Relaxed structures from a DFT study of these cases:
- solid Rh(C12H21Si)(C2H4)2 (C12H21Si has SMILES Cc1c(C)c([Si](C)(C)C)[c-](C)c1C); molecular crystal, 2 formula units per primitive cell
- gaseous Rh(C12H21Si)(C2H4)2 (C12H21Si has SMILES Cc1c(C)c([Si](C)(C)C)[c-](C)c1C); 2 formula units per primitive cell

They can include metastable forms, forms that only their symmetry keeps from distorting, and reference structures, such as a clean host or a free molecule. Many lattices were held, and may come from another functional.

The crystal (Rh(C12H21Si)(C2H4)2), relaxed in rev-vdW-DF2 with the lattice free:
{"group": "P-1", "cell": {"a": 6.969, "b": 8.649, "c": 15.2, "alpha": 76.97, "beta": 81.25, "gamma": 67.43}, "sites": [["C", "2i", 0.052, 0.446, 0.1373], ["C", "2i", 0.1471, 0.26, 0.1755], ["C", "2i", 0.1494, 0.4869, 0.3546], ["C", "2i", 0.1627, 0.1811, 0.2707], ["C", "2i", 0.1913, 0.1553, 0.4768], ["C", "2i", 0.2043, 0.158, 0.0204], ["C", "2i", 0.2132, 0.1283, 0.1207], ["C", "2i", 0.221, 0.6312, 0.6124], ["C", "2i", 0.2217, 0.0783, 0.8051], ["C", "2i", 0.2549, 0.9991, 0.2717], ["C", "2i", 0.2743, 0.0298, 0.7187], ["C", "2i", 0.2796, 0.9682, 0.18], ["C", "2i", 0.298, 0.8572, 0.3522], ["C", "2i", 0.3562, 0.7966, 0.1543], ["C", "2i", 0.3992, 0.7287, 0.9093], ["C", "2i", 0.4118, 0.6794, 0.8249], ["H", "2i", 0.0469, 0.1799, 0.0023], ["H", "2i", 0.0527, 0.5259, 0.184], ["H", "2i", 0.0605, 0.5979, 0.306], ["H", "2i", 0.1047, 0.0399, 0.8514], ["H", "2i", 0.1117, 0.5207, 0.8767], ["H", "2i", 0.1211, 0.5277, 0.4208], ["H", "2i", 0.1342, 0.4819, 0.0727], ["H", "2i", 0.1412, 0.0461, 0.5025], ["H", "2i", 0.1463, 0.2335, 0.5301], ["H", "2i", 0.1554, 0.8297, 0.3779], ["H", "2i", 0.1968, 0.9555, 0.699], ["H", "2i", 0.2342, 0.1959, 0.8149], ["H", "2i", 0.2354, 0.7391, 0.1722], ["H", "2i", 0.2396, 0.2717, 0.9865], ["H", "2i", 0.2479, 0.7993, 0.9407], ["H", "2i", 0.2696, 0.7142, 0.7908], ["H", "2i", 0.2769, 0.7381, 0.6], ["H", "2i", 0.2788, 0.5648, 0.554], ["H", "2i", 0.2941, 0.5414, 0.6726], ["H", "2i", 0.3144, 0.0494, 0.9904], ["H", "2i", 0.3168, 0.4544, 0.3343], ["H", "2i", 0.3288, 0.1093, 0.6618], ["H", "2i", 0.3533, 0.8866, 0.4079], ["H", "2i", 0.3629, 0.1068, 0.4671], ["H", "2i", 0.3977, 0.8039, 0.0812], ["H", "2i", 0.416, 0.7388, 0.3341], ["H", "2i", 0.4624, 0.4363, 0.1907], ["H", "2i", 0.4834, 0.3491, 0.0422], ["H", "2i", 0.4947, 0.7073, 0.1897], ["Rh", "2i", 0.4789, 0.1171, 0.195], ["Si", "2i", 0.0729, 0.2951, 0.3697]]}

A free molecule (16 C, 29 H, 1 Rh and 1 Si atoms), relaxed in rev-vdW-DF2:
47
pbc="F F F"
H -1.237 -2.03 -3.335
H -2.791 -1.923 -2.475
H -2.067 -0.466 -3.179
H -0.192 -4.137 -0.854
H 1.429 -3.446 -1.051
H 0.261 -3.35 -2.384
H -2.406 1.324 -1.794
H -2.268 1.898 -0.12
H -3.415 0.603 -0.527
H 0.649 -2.723 2.137
H 1.711 -1.303 2.09
H 1.946 -2.626 0.931
H 0.834 2.761 1.309
H -0.217 3.388 2.612
H -0.858 3.171 0.968
H 0.349 -0.559 3.949
H 0.359 1.148 4.442
H 1.584 0.557 3.303
H -3.146 1.254 2.159
H -2.482 1.606 3.771
H -2.665 -0.081 3.229
H -0.245 2.522 -1.593
H 1.581 2.67 -1.568
H 1.746 1.02 -3.451
H -0.08 0.862 -3.48
H 2.864 0.167 0.69
H 3.087 1.51 -0.538
H 2.947 -1.535 -1.159
H 3.182 -0.189 -2.383
C -1.832 -1.404 -2.654
C 0.367 -3.29 -1.291
C -2.408 1.003 -0.741
C 1.187 -2.033 1.463
C -0.186 2.735 1.723
C 0.525 0.467 3.591
C -2.396 0.936 2.9
C 0.716 2.056 -1.831
C 0.81 1.12 -2.896
C 2.752 0.486 -0.351
C 2.804 -0.475 -1.398
C -1.115 -1.153 -1.366
C -0.138 -1.986 -0.762
C -1.361 -0.037 -0.477
C 0.237 -1.382 0.504
C -0.568 -0.191 0.725
Si -0.643 0.971 2.201
Rh 0.787 0.084 -1.041

A free molecule (16 C, 29 H, 1 Rh and 1 Si atoms), relaxed in rev-vdW-DF2:
47
pbc="F F F"
H -0.248 2.832 -2.55
H 1.398 2.373 -3.033
H -0.008 1.659 -3.856
H 2.822 -0.732 -3.062
H 3.56 -0.33 -1.5
H 3.05 0.97 -2.595
H -2.059 2.205 -1.306
H -2.803 0.866 -0.407
H -2.642 0.773 -2.174
H 1.627 -3.016 -0.784
H 1.485 -2.444 0.889
H 2.829 -1.89 -0.128
H -2.938 0.306 1.705
H -1.593 -0.222 2.734
H -3.115 -1.157 2.7
H -0.489 -3.881 0.847
H -1.743 -3.708 2.095
H -0.179 -2.896 2.303
H -3.631 -1.466 -0.892
H -3.846 -2.852 0.203
H -2.715 -2.963 -1.168
H 1.316 1.036 3.059
H 1.656 -0.625 2.36
H 3.378 0.376 0.826
H 3.05 2.032 1.541
H 0.415 3.569 -0.326
H 1.535 3.522 1.125
H -1.382 2.448 1.036
H -0.255 2.402 2.481
C 0.38 1.99 -2.876
C 2.78 -0.025 -2.213
C -2.141 1.108 -1.249
C 1.757 -2.137 -0.127
C -2.406 -0.581 2.083
C -0.941 -3.173 1.558
C -3.103 -2.29 -0.387
C 1.689 0.459 2.208
C 2.668 1.027 1.347
C 0.667 3.085 0.624
C -0.348 2.453 1.392
C 0.358 0.868 -1.888
C 1.421 -0.022 -1.588
C -0.797 0.459 -1.115
C 0.934 -0.984 -0.615
C -0.475 -0.731 -0.355
Si -1.702 -1.669 0.716
Rh 0.787 0.98 0.362
